Relaxed structures from a DFT study of an O dangling bond (backed by one Hf) near the interface of amorphous HfO2 on monolayer WSe2

They can include metastable forms and reference structures, such as a clean host or a free molecule. Learned potentials proposed many of the starting structures, and made any amorphous part.

A periodic cell (H7Hf50O104Se32W16, charge +1, net moment 2 μB), relaxed in r2SCAN+rVV10:
209
Lattice="13.1978 0 0 0 11.4296 0 0 0 20.1295" pbc="T T T"
Se 6.995 3.514 1.543
Se 8.661 6.402 1.536
Se 2.034 0.659 1.623
Se 5.334 0.687 1.614
Se 8.676 0.667 1.55
Se 11.973 0.662 1.599
Se 0.402 3.518 1.599
Se 3.669 3.49 1.613
Se 10.342 3.514 1.564
Se 2.045 6.391 1.604
Se 5.304 6.375 1.572
Se 11.981 6.366 1.592
Se 0.401 9.244 1.601
Se 3.663 9.275 1.607
Se 7.025 9.265 1.56
Se 10.332 9.253 1.58
W 8.671 2.575 3.21
W 7.01 5.427 3.191
W 10.301 5.433 3.218
W 5.351 8.321 3.204
W 8.667 8.299 3.22
W 7.029 11.16 3.233
W 2.026 2.557 3.29
W 5.359 2.604 3.261
W 11.954 2.556 3.268
W 0.414 5.433 3.268
W 3.668 5.403 3.254
W 2.037 8.293 3.276
W 11.958 8.267 3.256
W 0.409 11.141 3.297
W 3.688 11.145 3.289
W 10.304 11.16 3.252
Se 5.353 6.392 4.832
Se 5.388 0.691 4.926
Se 8.661 0.691 4.909
Se 0.381 3.532 4.944
Se 3.687 3.518 4.935
Se 10.289 3.538 4.9
Se 7.045 3.551 4.873
Se 2.041 6.387 4.931
Se 8.645 6.382 4.864
Se 11.934 6.368 4.927
Se 3.722 9.228 4.922
Se 7.009 9.245 4.887
Se 10.3 9.24 4.912
Se 2.045 0.657 4.979
Se 11.943 0.665 4.954
Se 0.389 9.226 4.955
H 5.786 6.686 7.05
O 5.466 3.428 7.28
H 8.5 6.989 7.343
H 2.693 5.395 7.379
O 3.474 5.903 7.638
O 0.989 2.175 7.717
O 0.075 10.759 7.729
O 10.988 2.507 7.83
O 6.049 6.34 7.915
O 3.222 9.272 7.905
O 8.393 7.701 7.988
Hf 5.973 1.716 8.121
O 4.038 0.951 8.245
O 13.136 5.034 8.425
O 7.986 1.345 8.454
O 1.075 7.706 8.5
Hf 12.711 3.153 8.611
Hf 4.98 4.685 8.748
O 11.906 8.659 8.834
Hf 3.065 7.556 8.907
Hf 2.385 1.841 9.031
O 10.684 6.383 8.994
O 6.04 11.144 8.964
O 3.212 3.709 9.247
Hf 4.105 10.435 9.235
Hf 9.998 8.251 9.305
Hf 0.547 9.601 9.285
Hf 9.925 2.013 9.358
O 5.115 8.529 9.432
Hf 12.753 6.67 9.491
Hf 6.845 7.474 9.498
O 8.788 3.76 9.607
O 2.04 11.287 9.616
O 5.811 2.872 9.735
O 9.884 11.208 9.737
O 8.12 9.184 9.857
Hf 7.831 11.217 9.893
O 0.847 2.903 10.24
O 6.445 5.461 10.178
O 3.991 6.07 10.185
O 11.711 1.37 10.318
O 11.349 3.697 10.335
O 2.394 8.964 10.381
Hf 9.95 5.191 10.592
O 1.483 6.209 10.632
O 8.819 7.019 10.734
Hf 7.313 3.338 11.03
Hf 2.288 4.426 10.984
O 13.154 8.174 11.04
O 13.096 10.708 10.974
O 8.399 1.459 11.089
O 3.04 1.726 11.115
O 10.501 8.985 11.199
O 11.63 6.146 11.333
O 4.254 10.722 11.35
Hf 11.161 11.124 11.407
O 6.424 7.802 11.621
O 7.08 10.492 11.692
Hf 1.784 11.286 11.742
Hf 12.616 2.705 11.833
Hf 5.185 6.067 11.863
Hf 1.761 7.819 11.988
O 8.877 4.354 12.116
Hf 8.453 8.736 12.089
O 6.318 1.924 12.304
O 3.74 4.648 12.347
Hf 4.434 1.262 12.44
O 0.872 4.226 12.42
O 3.808 7.804 12.423
O 6.337 4.466 12.52
Hf 11.726 7.707 12.604
Hf 5.272 9.355 12.57
O 0.769 1.335 12.714
O 11.274 1.274 12.78
O 9.384 10.681 12.882
O 1.466 9.636 12.981
Hf 7.664 0.529 13.132
O 2.983 0.225 13.399
O 11.799 3.756 13.392
O 0.481 7.17 13.466
O 9.788 8.085 13.511
O 11.931 9.632 13.507
O 5.613 11.294 13.591
O 7.141 8.944 13.723
O 8.556 2.27 13.805
Hf 7.857 4.254 13.925
O 3.754 2.523 13.964
O 5.2 6.318 14.024
O 8.011 6.256 14.084
O 11.49 6.261 14.134
Hf 0.079 5.116 14.177
Hf 10.534 2.431 14.274
Hf 4.291 4.406 14.432
Hf 1.938 1.645 14.476
O 2.637 5.609 14.575
O 4.738 9.016 14.595
Hf 0.458 9.631 14.778
Hf 10.287 10.038 14.791
O 0.728 3.216 14.895
O 6.249 3.921 15.082
O 9.614 4.28 15.144
Hf 6.621 7.528 15.073
O 7.689 11.338 15.109
Hf 9.789 6.506 15.161
Hf 3.419 7.324 15.232
O 10.19 0.666 15.305
O 1.316 11.329 15.401
Hf 5.62 10.732 15.536
O 1.857 8.548 15.722
O 12.047 10.376 15.871
O 10.222 8.348 15.951
O 11.51 2.594 16.108
O 13.094 5.231 16.225
O 7.945 6.861 16.428
O 5.132 7.088 16.361
O 2.336 2.101 16.49
O 4.224 4.03 16.537
O 6.058 1.139 16.619
O 6.626 9.319 16.57
O 4.013 11.056 16.807
Hf 8.345 0.749 16.912
O 8.137 2.834 16.873
Hf 0.218 3.249 16.929
Hf 11.425 0.538 17.115
Hf 6.202 3.387 17.057
O 10.177 5.827 17.116
O 2.875 6.636 17.055
O 12.7 7.958 17.148
O 9.696 10.56 17.114
Hf 10.081 3.704 17.273
Hf 1.962 0.161 17.409
O 0.109 1.182 17.577
Hf 1.558 7.993 17.839
Hf 10.813 8.809 17.862
O 9.987 1.647 17.984
O 6.447 5.135 18.026
Hf 3.217 3.13 18.091
Hf 12.316 6.086 18.084
O 11.866 4.04 18.224
Hf 4.697 6.481 18.191
Hf 8.163 6.418 18.305
O 1.386 9.954 18.304
Hf 5.088 0.504 18.397
O 1.412 3.752 18.407
O 7.331 0.013 18.493
Hf 7.033 9.399 18.525
O 8.817 8.372 18.606
O 11.798 10.477 18.649
O 5.231 2.58 18.656
O 3.123 1.128 18.793
H 12.758 10.348 18.807
O 8.978 4.547 18.938
O 6.412 7.474 18.895
O 3.554 8.067 18.925
O 0.805 6.582 18.987
O 3.596 4.997 19.144
O 11.096 7.284 19.099
H 2.671 5.311 19.229
H 4.037 8.899 19.158
O 5.249 10.112 19.19
H 8.409 3.957 19.45

A periodic cell (H7Hf50O104Se32W16, charge +1), relaxed in HSE06+D3(BJ):
209
Lattice="13.1978 0 0 0 11.4296 0 0 0 20.1295" pbc="T T T"
Se 5.425 1.016 1.727
Se 8.784 1.013 1.687
Se 12.064 1.031 1.746
Se 3.764 3.86 1.745
Se 7.083 3.864 1.666
Se 10.44 3.882 1.702
Se 5.385 6.731 1.706
Se 8.771 6.736 1.685
Se 7.116 9.587 1.683
Se 10.437 9.593 1.746
Se 2.127 1.024 1.761
Se 0.493 3.901 1.763
Se 2.111 6.772 1.778
Se 12.074 6.767 1.77
Se 3.736 9.606 1.755
Se 0.495 9.601 1.892
W 7.124 0.066 3.331
W 8.756 2.936 3.324
W 7.094 5.775 3.303
W 5.442 8.672 3.333
W 3.785 0.068 3.406
W 10.408 0.075 3.39
W 2.142 2.92 3.411
W 5.452 2.943 3.361
W 12.033 2.929 3.404
W 0.483 5.804 3.435
W 3.756 5.772 3.38
W 10.413 5.777 3.362
W 8.75 8.648 3.352
W 0.492 0.146 3.46
W 2.195 8.637 3.493
W 11.992 8.624 3.482
Se 5.45 6.749 4.936
Se 5.497 1.034 5
Se 8.74 1.048 4.998
Se 3.801 3.874 5.023
Se 7.122 3.901 4.969
Se 10.361 3.886 5.022
Se 8.726 6.715 4.957
Se 7.099 9.599 4.991
Se 2.181 1.045 5.089
Se 12.008 1.055 5.085
Se 0.485 3.881 5.064
Se 2.146 6.708 5.082
Se 12.007 6.697 5.101
Se 3.875 9.613 5.073
Se 10.328 9.613 5.075
Se 0.481 9.665 5.062
O 0.378 9.939 6.759
H 5.869 6.528 7.064
O 5.486 3.35 7.275
H 2.805 5.404 7.256
H 8.483 6.994 7.307
O 0.919 2.075 7.713
O 3.529 5.87 7.681
O 10.94 2.432 7.808
O 6.157 6.169 7.915
O 8.372 7.676 7.978
O 2.871 9.221 8.007
Hf 5.968 1.62 8.062
O 4.029 0.869 8.186
O 7.97 1.237 8.418
O 13.059 4.955 8.503
O 1.043 7.548 8.456
Hf 12.658 3.071 8.611
Hf 5.018 4.581 8.76
O 11.94 8.618 8.795
Hf 0.74 9.512 8.804
O 6.021 11.044 8.911
Hf 2.379 1.79 8.978
O 10.652 6.363 8.986
Hf 3.031 7.407 9.021
O 3.21 3.644 9.238
O 5.005 8.42 9.226
Hf 4.079 10.354 9.169
Hf 9.898 1.935 9.345
Hf 9.997 8.231 9.268
Hf 12.685 6.641 9.501
Hf 6.833 7.377 9.473
O 2.015 11.218 9.45
O 8.737 3.652 9.583
O 5.801 2.766 9.702
O 9.878 11.111 9.7
O 8.094 9.113 9.838
Hf 7.803 11.134 9.858
O 11.762 1.267 10.209
O 0.839 2.842 10.21
O 6.473 5.345 10.207
O 4.085 5.995 10.164
O 11.247 3.554 10.322
O 2.24 8.921 10.397
Hf 9.871 5.114 10.549
O 1.616 6.193 10.536
O 8.754 6.953 10.677
O 13.108 10.521 10.689
O 8.366 1.357 11.045
O 3.005 1.561 11.021
Hf 7.276 3.22 11.023
Hf 2.251 4.356 10.954
O 13.068 7.945 11.115
O 10.472 8.887 11.169
O 4.223 10.586 11.249
O 11.529 5.993 11.33
Hf 11.241 10.995 11.275
O 6.331 7.744 11.53
Hf 1.736 11.095 11.585
O 7.036 10.401 11.658
Hf 12.592 2.589 11.781
Hf 5.191 5.957 11.87
Hf 1.678 7.741 12.006
O 8.801 4.293 12.078
Hf 8.423 8.673 12.056
O 6.268 1.781 12.254
O 3.7 4.568 12.307
Hf 4.377 1.124 12.374
O 0.815 4.178 12.358
O 3.754 7.719 12.394
O 6.264 4.316 12.538
O 0.72 1.172 12.594
Hf 11.672 7.556 12.606
Hf 5.218 9.245 12.563
O 11.233 1.144 12.67
O 1.374 9.545 12.942
O 9.314 10.537 12.873
Hf 7.619 0.408 13.1
O 2.917 0.087 13.281
O 11.763 3.609 13.345
O 0.443 7.047 13.506
O 9.729 7.968 13.489
O 11.9 9.487 13.48
O 5.543 11.17 13.557
O 8.53 2.159 13.727
O 7.077 8.806 13.665
O 3.691 2.393 13.879
Hf 7.832 4.135 13.911
O 5.178 6.221 14.011
Hf 0.007 4.98 14.147
O 7.959 6.128 14.1
O 11.433 6.114 14.115
Hf 10.502 2.285 14.21
Hf 1.881 1.494 14.384
Hf 4.291 4.263 14.38
O 2.673 5.471 14.592
O 4.715 8.895 14.594
Hf 10.27 9.9 14.745
O 0.674 3.067 14.818
Hf 0.427 9.493 14.758
O 6.236 3.798 15.072
O 9.579 4.137 15.106
Hf 6.585 7.431 15.068
O 7.618 11.254 15.074
O 10.175 0.529 15.232
Hf 9.741 6.384 15.151
Hf 3.404 7.194 15.239
O 1.3 11.199 15.35
Hf 5.58 10.634 15.518
O 1.834 8.424 15.706
O 12.031 10.252 15.83
O 10.237 8.213 15.921
O 11.464 2.465 16.059
O 13.064 5.093 16.182
O 2.285 1.977 16.419
O 7.931 6.81 16.418
O 5.118 6.974 16.366
O 4.211 3.868 16.478
O 6.028 1.02 16.616
O 6.588 9.242 16.572
O 3.988 10.948 16.794
Hf 8.305 0.628 16.887
O 8.101 2.711 16.859
Hf 0.183 3.112 16.868
O 9.671 10.435 17.039
Hf 11.389 0.408 17.059
Hf 6.178 3.295 17.055
O 10.115 5.686 17.079
O 2.873 6.563 17.078
O 12.69 7.83 17.147
Hf 10.047 3.572 17.248
Hf 1.929 0.055 17.361
O 0.069 1.057 17.519
Hf 1.529 7.892 17.847
Hf 10.786 8.681 17.838
O 9.953 1.513 17.929
Hf 3.18 3.019 18.023
O 6.426 5.053 17.997
Hf 12.309 5.959 18.063
O 11.837 3.912 18.17
Hf 4.681 6.41 18.209
O 1.381 3.642 18.329
Hf 8.153 6.327 18.284
O 1.352 9.855 18.27
Hf 5.054 0.406 18.378
Hf 7.007 9.311 18.526
O 7.327 11.34 18.479
O 5.189 2.477 18.629
O 8.798 8.287 18.599
O 11.761 10.359 18.61
O 3.086 1.031 18.741
H 12.718 10.241 18.762
O 8.956 4.456 18.93
O 6.411 7.378 18.908
O 0.777 6.469 18.981
O 11.053 7.13 19.048
O 3.531 7.972 18.98
O 3.583 4.882 19.098
H 2.664 5.195 19.199
H 3.999 8.797 19.232
O 5.249 10.044 19.217
H 8.418 3.893 19.495

A periodic cell (H7Hf50O104Se32W16, net moment 1 μB), relaxed in HSE06+D3(BJ):
209
Lattice="13.1978 0 0 0 11.4296 0 0 0 20.1295" pbc="T T T"
Se 8.676 6.414 1.549
Se 2.045 0.672 1.63
Se 5.344 0.706 1.613
Se 8.691 0.683 1.559
Se 11.985 0.683 1.599
Se 0.417 3.533 1.601
Se 3.681 3.512 1.621
Se 7.006 3.532 1.554
Se 10.353 3.529 1.567
Se 2.051 6.403 1.619
Se 5.316 6.392 1.577
Se 11.994 6.386 1.598
Se 0.419 9.257 1.607
Se 3.673 9.294 1.618
Se 7.034 9.28 1.57
Se 10.345 9.268 1.581
W 5.367 2.611 3.248
W 8.68 2.593 3.201
W 3.69 5.432 3.246
W 7.018 5.449 3.185
W 10.324 5.44 3.209
W 5.358 8.328 3.199
W 8.678 8.316 3.208
W 11.969 8.293 3.246
W 7.037 11.181 3.221
W 10.326 11.168 3.239
W 2.044 2.572 3.278
W 11.965 2.583 3.254
W 0.407 5.436 3.26
W 2.061 8.31 3.268
W 0.408 11.152 3.281
W 3.706 11.171 3.279
Se 7.053 3.565 4.847
Se 5.371 6.413 4.821
Se 8.662 6.397 4.837
Se 2.053 0.671 4.945
Se 5.402 0.71 4.904
Se 8.676 0.704 4.877
Se 11.954 0.685 4.922
Se 0.395 3.543 4.919
Se 3.697 3.536 4.903
Se 10.301 3.551 4.877
Se 2.046 6.396 4.899
Se 11.944 6.388 4.902
Se 0.404 9.241 4.926
Se 3.736 9.25 4.899
Se 7.019 9.263 4.856
Se 10.311 9.256 4.888
H 5.871 6.584 7.036
H 2.835 5.499 7.119
O 5.442 3.408 7.293
H 8.49 7.044 7.305
O 3.522 5.92 7.643
O 0.991 2.179 7.739
O 10.982 2.499 7.848
O 0.017 10.746 7.759
O 6.116 6.276 7.917
O 3.185 9.282 7.919
O 8.39 7.719 7.986
Hf 5.965 1.699 8.105
O 4.034 0.936 8.267
O 13.105 5.027 8.437
O 7.978 1.323 8.458
O 1.063 7.693 8.514
Hf 12.705 3.148 8.609
Hf 4.976 4.668 8.755
Hf 3.058 7.553 8.887
O 11.895 8.629 8.855
Hf 2.381 1.831 9.044
O 10.663 6.366 8.998
O 6.033 11.135 8.967
Hf 4.098 10.422 9.237
O 3.215 3.691 9.288
Hf 9.986 8.23 9.312
Hf 0.538 9.58 9.296
Hf 9.908 1.999 9.356
O 5.11 8.507 9.376
Hf 12.739 6.659 9.496
Hf 6.838 7.461 9.489
O 8.776 3.737 9.623
O 2.029 11.271 9.629
O 5.824 2.859 9.726
O 9.869 11.205 9.75
O 8.114 9.174 9.867
Hf 7.818 11.206 9.895
O 0.835 2.893 10.248
O 6.421 5.452 10.203
O 3.98 6.08 10.178
O 11.688 1.362 10.334
O 11.34 3.688 10.348
O 2.392 8.941 10.386
Hf 9.939 5.176 10.586
O 1.459 6.19 10.648
O 8.806 7.013 10.73
Hf 7.296 3.317 11.044
Hf 2.267 4.419 10.995
O 13.149 8.165 11.048
O 13.081 10.699 10.98
O 8.379 1.444 11.092
O 3.028 1.684 11.126
O 10.487 8.98 11.209
O 11.604 6.15 11.328
O 4.269 10.695 11.355
Hf 11.146 11.119 11.411
O 6.401 7.806 11.606
O 7.089 10.48 11.707
Hf 1.767 11.277 11.748
Hf 12.601 2.685 11.836
Hf 5.171 6.065 11.865
Hf 1.755 7.802 11.987
O 8.842 4.364 12.108
Hf 8.45 8.732 12.092
O 6.305 1.898 12.307
O 3.723 4.66 12.346
Hf 4.427 1.226 12.444
O 0.855 4.198 12.431
O 3.8 7.798 12.448
O 6.302 4.441 12.543
Hf 11.72 7.695 12.611
Hf 5.273 9.338 12.596
O 0.758 1.319 12.722
O 11.271 1.258 12.79
O 9.383 10.669 12.899
O 1.458 9.617 12.982
Hf 7.658 0.517 13.14
O 2.968 0.214 13.398
O 11.774 3.737 13.383
O 0.476 7.109 13.44
O 9.782 8.083 13.521
O 11.941 9.596 13.53
O 5.605 11.275 13.606
O 7.135 8.919 13.719
O 8.553 2.266 13.786
O 3.75 2.513 13.946
Hf 7.858 4.253 13.925
O 5.218 6.32 14.028
O 8.01 6.246 14.111
O 11.471 6.248 14.128
Hf 0.037 5.088 14.169
Hf 10.521 2.415 14.282
Hf 4.329 4.389 14.418
Hf 1.937 1.651 14.474
O 2.697 5.584 14.606
O 4.751 9.004 14.62
Hf 0.473 9.642 14.784
Hf 10.301 10.022 14.802
O 0.702 3.196 14.897
O 6.271 3.911 15.098
O 9.604 4.26 15.139
Hf 6.624 7.527 15.097
O 7.673 11.342 15.114
Hf 9.782 6.497 15.178
Hf 3.434 7.306 15.243
O 10.183 0.655 15.306
O 1.332 11.332 15.404
Hf 5.621 10.729 15.561
O 1.842 8.518 15.709
O 12.06 10.391 15.858
O 10.25 8.333 15.959
O 11.493 2.583 16.114
O 13.075 5.218 16.215
O 7.961 6.881 16.444
O 5.141 7.065 16.374
O 2.333 2.099 16.481
O 4.247 3.99 16.525
O 6.071 1.122 16.647
O 6.623 9.325 16.596
O 4.019 11.067 16.821
Hf 8.342 0.734 16.924
O 8.14 2.812 16.882
Hf 0.208 3.244 16.933
Hf 11.423 0.528 17.116
Hf 6.213 3.394 17.078
O 10.162 5.793 17.108
O 2.891 6.656 17.071
O 9.709 10.545 17.094
O 12.697 7.952 17.172
Hf 10.074 3.685 17.292
Hf 1.967 0.172 17.412
O 0.105 1.182 17.569
Hf 1.555 7.992 17.846
Hf 10.806 8.798 17.877
O 9.983 1.625 17.985
O 6.454 5.145 18.024
Hf 3.223 3.133 18.084
Hf 12.317 6.08 18.088
O 11.865 4.03 18.22
Hf 4.702 6.498 18.216
Hf 8.171 6.423 18.324
O 1.384 9.957 18.276
Hf 5.095 0.509 18.42
O 1.42 3.757 18.382
O 7.344 0.001 18.511
O 8.813 8.38 18.613
Hf 7.024 9.4 18.565
O 11.803 10.467 18.64
O 5.233 2.583 18.656
O 3.129 1.141 18.785
H 12.759 10.339 18.793
O 8.972 4.545 18.943
O 6.423 7.469 18.91
O 3.553 8.078 18.934
O 0.802 6.579 18.976
O 3.608 4.993 19.13
O 11.063 7.248 19.075
H 2.69 5.303 19.244
H 4.025 8.903 19.184
O 5.244 10.115 19.191
H 8.446 3.982 19.518

A periodic cell (H7Hf50O104Se32W16, charge -1), relaxed in HSE06+D3(BJ):
209
Lattice="13.1978 0 0 0 11.4296 0 0 0 20.1295" pbc="T T T"
Se 2.032 0.677 1.642
Se 5.327 0.709 1.628
Se 8.678 0.688 1.572
Se 11.973 0.687 1.609
Se 0.403 3.536 1.603
Se 3.665 3.517 1.627
Se 6.991 3.539 1.559
Se 10.34 3.535 1.572
Se 2.036 6.413 1.614
Se 5.301 6.405 1.585
Se 8.661 6.425 1.557
Se 11.972 6.404 1.587
Se 0.406 9.268 1.613
Se 3.66 9.305 1.633
Se 7.02 9.29 1.585
Se 10.329 9.278 1.593
W 8.666 2.602 3.206
W 3.671 5.439 3.248
W 10.312 5.45 3.211
W 7.003 5.457 3.191
W 5.343 8.337 3.214
W 8.664 8.325 3.221
W 7.023 11.189 3.235
W 2.03 2.579 3.285
W 5.352 2.621 3.255
W 11.951 2.587 3.259
W 0.388 5.448 3.252
W 2.043 8.315 3.275
W 11.958 8.302 3.251
W 0.395 11.158 3.295
W 3.686 11.18 3.299
W 10.316 11.178 3.252
Se 5.352 6.416 4.827
Se 8.65 6.402 4.842
Se 5.387 0.723 4.916
Se 8.665 0.716 4.888
Se 11.947 0.691 4.941
Se 3.681 3.546 4.911
Se 0.378 3.558 4.917
Se 7.041 3.574 4.852
Se 10.289 3.56 4.881
Se 2.026 6.398 4.902
Se 11.932 6.396 4.903
Se 0.39 9.249 4.938
Se 3.714 9.254 4.921
Se 7.006 9.271 4.871
Se 10.302 9.263 4.899
Se 2.029 0.682 4.965
H 5.85 6.607 7.05
H 2.809 5.673 7.236
O 5.444 3.471 7.272
H 8.429 7.034 7.335
O 0.168 10.79 7.502
O 1.05 2.34 7.697
O 3.538 6.089 7.705
O 10.985 2.519 7.815
O 6.165 6.271 7.897
O 8.347 7.732 7.992
Hf 5.967 1.75 8.072
O 4.022 0.997 8.243
O 2.831 9.425 8.16
O 7.975 1.356 8.427
O 13.055 5.083 8.496
O 1.044 7.68 8.52
Hf 12.706 3.204 8.579
Hf 4.988 4.72 8.757
O 11.885 8.623 8.884
Hf 0.63 9.769 8.891
O 6.03 11.194 8.912
Hf 2.385 1.919 9.033
O 10.634 6.392 9.009
Hf 2.991 7.588 9.087
O 3.167 3.854 9.198
O 5.064 8.639 9.224
Hf 9.91 2.022 9.323
Hf 9.963 8.252 9.299
Hf 4.084 10.519 9.255
Hf 12.715 6.767 9.517
Hf 6.757 7.493 9.481
O 8.752 3.725 9.6
O 5.797 2.876 9.698
O 9.839 11.183 9.689
O 8.071 9.189 9.849
O 2.101 11.426 9.792
Hf 7.795 11.229 9.866
O 4.305 6.315 10.132
O 0.791 2.863 10.217
O 6.517 5.382 10.235
O 11.675 1.319 10.297
O 11.275 3.634 10.319
Hf 9.901 5.182 10.561
O 1.778 6.214 10.607
O 8.773 7.033 10.728
O 2.349 9.022 10.653
O 13.003 10.569 10.879
Hf 7.266 3.34 11.023
Hf 2.291 4.274 11.048
O 8.358 1.437 11.077
O 3.169 2.162 11.106
O 13.139 7.962 11.2
O 10.473 8.964 11.214
O 4.372 10.777 11.31
Hf 11.121 11.078 11.323
O 11.526 6.072 11.377
O 6.371 7.858 11.572
O 7.086 10.49 11.697
Hf 12.568 2.595 11.789
Hf 1.611 10.928 11.78
Hf 5.245 6.076 11.904
O 8.801 4.364 12.094
Hf 1.755 7.699 12.104
Hf 8.447 8.739 12.062
O 6.268 1.889 12.286
O 3.749 4.735 12.324
Hf 4.364 1.25 12.361
O 0.803 4.174 12.382
O 0.725 1.212 12.632
O 6.276 4.405 12.593
Hf 11.716 7.618 12.644
O 3.83 7.795 12.561
Hf 5.279 9.373 12.615
O 11.25 1.181 12.772
O 9.373 10.652 12.887
Hf 7.622 0.521 13.113
O 1.334 9.447 13.159
O 2.91 0.146 13.266
O 11.709 3.669 13.32
O 0.459 6.968 13.545
O 9.751 8.069 13.527
O 5.583 11.289 13.621
O 7.149 8.926 13.695
O 11.942 9.473 13.683
O 8.565 2.247 13.774
O 3.677 2.46 13.934
Hf 7.877 4.229 13.928
Hf 13.155 4.992 14.108
O 8.005 6.226 14.117
O 11.418 6.178 14.145
O 5.288 6.31 14.074
Hf 10.519 2.345 14.27
Hf 1.862 1.516 14.405
Hf 4.369 4.312 14.373
O 2.803 5.531 14.618
O 4.84 9 14.654
Hf 10.282 9.988 14.746
O 0.639 3.075 14.815
O 6.3 3.856 15.104
Hf 6.656 7.547 15.096
Hf 0.37 9.391 15.069
O 7.667 11.38 15.114
O 9.604 4.239 15.16
Hf 9.755 6.493 15.181
Hf 3.547 7.258 15.231
O 10.188 0.605 15.335
O 1.247 11.231 15.423
Hf 5.642 10.742 15.565
O 2.096 8.565 15.742
O 10.177 8.35 15.965
O 11.937 10.305 16.024
O 11.49 2.563 16.112
O 13.137 5.15 16.125
O 2.277 2.071 16.442
O 5.22 7.105 16.42
O 4.268 3.923 16.493
O 7.966 6.864 16.458
O 6.695 9.37 16.617
O 6.08 1.138 16.669
O 12.958 7.977 16.775
O 4.03 11.081 16.815
O 8.146 2.836 16.909
Hf 0.24 3.193 16.88
Hf 8.311 0.763 16.951
Hf 6.214 3.38 17.089
O 10.203 5.823 17.103
O 2.986 6.585 17.077
Hf 11.395 0.549 17.16
Hf 10.104 3.709 17.28
O 9.603 10.607 17.262
Hf 1.957 0.155 17.384
O 0.087 1.172 17.588
Hf 1.703 7.995 17.801
Hf 10.75 8.912 17.836
Hf 12.397 6.128 17.869
O 9.982 1.679 18.015
Hf 3.222 3.111 18.042
O 6.456 5.138 18.053
O 11.916 4.099 18.153
Hf 4.742 6.484 18.235
O 1.433 3.765 18.329
Hf 8.157 6.422 18.334
O 1.394 9.944 18.261
Hf 5.089 0.503 18.43
O 7.304 0.054 18.563
O 8.863 8.358 18.65
Hf 7.079 9.436 18.573
O 5.224 2.575 18.669
O 11.781 10.513 18.709
O 3.115 1.136 18.767
O 9.007 4.575 18.945
O 0.816 6.612 18.854
O 11.302 7.405 18.914
O 6.464 7.493 18.925
O 3.61 8.081 18.946
H 12.732 10.366 18.856
O 3.637 4.955 19.124
H 2.718 5.265 19.21
H 4.109 8.908 19.166
O 5.264 10.091 19.177
H 8.496 3.993 19.514
